Relaxed surfaces of Hg3ZnS4 (I-42m)

Miller indices refer to the conventional cell with roughly a = 5.8 Å, c = 11.5 Å. A slab's termination, or an adsorbate's site, needn't be the most stable one. Unless it was free, the lattice is the bulk crystal's, which may come from another functional.

A (001) slab (9 Hg, 12 S and 3 Zn atoms), relaxed in r2SCAN:
24
Lattice="5.7913 0 0 0 5.7913 0 0 0 31.4562" pbc="T T F"
Hg 0 2.896 8.257
S 1.742 1.374 8.512
S 4.05 4.418 8.512
Hg 0 0 9.927
Zn 2.896 2.896 9.926
S 4.264 1.566 11.311
S 1.528 4.225 11.311
Hg 2.896 0 12.799
Hg 0 2.896 12.884
S 1.362 1.337 14.373
S 4.43 4.454 14.373
Zn 0 0 15.728
Hg 2.896 2.896 15.728
S 4.43 1.337 17.083
S 1.362 4.454 17.083
Hg 0 2.896 18.573
Hg 2.896 0 18.657
S 1.528 1.566 20.146
S 4.264 4.225 20.146
Hg 0 0 21.529
Zn 2.896 2.896 21.53
S 4.05 1.374 22.945
S 1.742 4.418 22.945
Hg 0 2.896 23.199

A (001) slab (9 Hg, 12 S and 3 Zn atoms), relaxed in r2SCAN with the first 12 atoms held:
24
Lattice="5.7913 0 0 0 5.7913 0 0 0 30.1016" pbc="T T F"
S 1.349 1.349 11.487
S 4.442 4.442 11.487
Zn 0 0 12.842
Hg 2.896 2.896 12.842
S 4.442 1.349 14.197
S 1.349 4.442 14.197
Hg 2.896 0 15.728
Hg 0 2.896 15.728
S 1.547 1.547 17.26
S 4.245 4.245 17.26
Hg 0 0 18.614
Zn 2.896 2.896 18.614
Hg 0 0 5.254
Zn 2.896 2.896 8.232
S 4.4 1.391 8.354
S 1.391 4.4 8.354
Hg 2.896 0 9.942
Hg 0 2.896 9.942
S 4.221 1.571 19.951
S 1.571 4.221 19.951
Hg 2.896 0 21.503
Hg 0 2.896 21.503
S 0.737 0.737 22.874
S 5.055 5.055 22.874

A (110) slab (9 Hg, 12 S and 3 Zn atoms), relaxed in r2SCAN with the first 8 atoms held:
24
Lattice="7.0772 0 0 -2.3381 6.6798 0 0 0 24.5174" pbc="T T F"
Zn 0 0 11.165
S 2.209 0.772 11.165
Hg 2.37 3.34 11.165
S 4.74 4.34 11.165
S 5.972 0.784 13.073
Hg 3.539 0 13.213
Hg -1.169 3.34 13.213
S 1.265 4.124 13.352
S 2.414 1.023 6.913
S 4.571 4.064 6.913
Hg -1.944 6.4 7.45
Zn 2.594 3.181 7.605
Hg 3.525 0.101 9.009
Hg 5.809 3.319 9.009
S 1.175 4.187 9.038
S 5.966 0.789 9.27
S 2.325 1.011 15.242
S 4.553 4.151 15.242
Zn 2.341 3.36 15.327
Hg 6.996 0.058 15.362
Hg -0.879 3.128 16.817
Hg 1.497 6.476 16.817
S 1.35 4.063 17.299
S 5.981 0.778 17.567

A (102) slab (15 Hg, 20 S and 5 Zn atoms), relaxed in r2SCAN:
40
Lattice="5.7913 0 0 0 16.3531 0 0 0 22.5812" pbc="T T F"
S 4.295 8.171 6.925
S 4.191 16.174 7.05
S 4.274 12.471 7.063
S 4.514 4.073 7.199
Hg 3.251 10.3 7.602
Hg 3.244 2.019 7.656
Hg 3.167 6.095 7.698
Zn 3.143 14.3 7.756
Hg 5.677 0.007 9.087
Hg 5.666 8.2 9.057
S 1.269 2.152 9.242
Zn 5.698 4.063 9.198
Hg 5.651 12.241 9.196
S 1.427 14.304 9.217
S 1.221 6.01 9.261
S 1.433 10.21 9.372
S 4.399 4.067 11.178
Hg 2.884 6.119 11.24
S 4.185 8.314 11.242
Hg 2.825 2.024 11.291
Zn 2.778 10.2 11.291
S 4.185 12.086 11.339
Hg 2.884 14.281 11.342
S 4.399 16.334 11.403
S 1.433 10.19 13.209
S 1.269 1.896 13.339
S 1.221 14.39 13.321
S 1.427 6.097 13.365
Hg 5.651 8.16 13.385
Zn 5.698 16.338 13.383
Hg 5.677 4.04 13.494
Hg 5.666 12.2 13.524
Zn 3.143 6.1 14.825
Hg 3.244 2.028 14.925
Hg 3.167 14.305 14.883
Hg 3.251 10.101 14.979
S 4.514 16.328 15.382
S 4.191 4.226 15.531
S 4.274 7.93 15.519
S 4.295 12.229 15.656

A (101) slab (18 Hg, 24 S and 6 Zn atoms), relaxed in r2SCAN:
48
Lattice="5.7913 0 0 0 12.9154 0 0 0 29.6694" pbc="T T F"
S 4.789 4.469 7.549
S 1.691 10.792 7.738
Hg 5.744 12.288 8.11
Hg 2.989 3.68 8.731
S 1.492 6.863 8.831
S 3.986 0.622 9.011
Hg 0.257 8.927 8.967
Zn 5.745 5.215 9.457
Zn 2.841 11.57 9.64
S 1.269 3.36 10.35
S 4.192 9.773 10.344
Hg 2.797 7.538 10.841
Hg 5.637 1.236 10.898
S 4.479 5.729 11.428
S 1.467 12.204 11.449
Hg 2.868 3.907 12.312
Hg 5.763 10.294 12.369
S 4.43 1.969 13.029
S 1.58 8.401 12.977
Hg 2.851 0.011 13.468
Hg 5.79 6.457 13.481
S 1.334 4.399 14.286
S 4.195 10.872 14.272
Zn 2.89 9.011 14.819
Zn 5.786 2.571 14.85
S 1.3 0.71 15.397
S 4.23 7.183 15.384
Hg 2.894 5.126 16.189
Hg 5.747 11.571 16.202
S 1.535 9.614 16.641
S 4.475 3.181 16.693
Hg 2.868 1.289 17.3
Hg 5.764 7.675 17.358
S 1.583 5.854 18.241
S 4.362 12.294 18.221
Hg 5.693 4.044 18.829
Hg 2.741 10.347 18.772
S 1.296 1.809 19.325
S 4.164 8.223 19.319
Zn 5.737 0.012 20.029
Zn 2.85 6.367 20.212
Hg 3.153 2.656 20.702
S 1.09 10.96 20.658
S 4.388 4.72 20.839
Hg 0.094 7.902 20.939
Hg 2.849 12.21 21.559
S 4.587 0.79 21.932
S 1.894 7.113 22.12
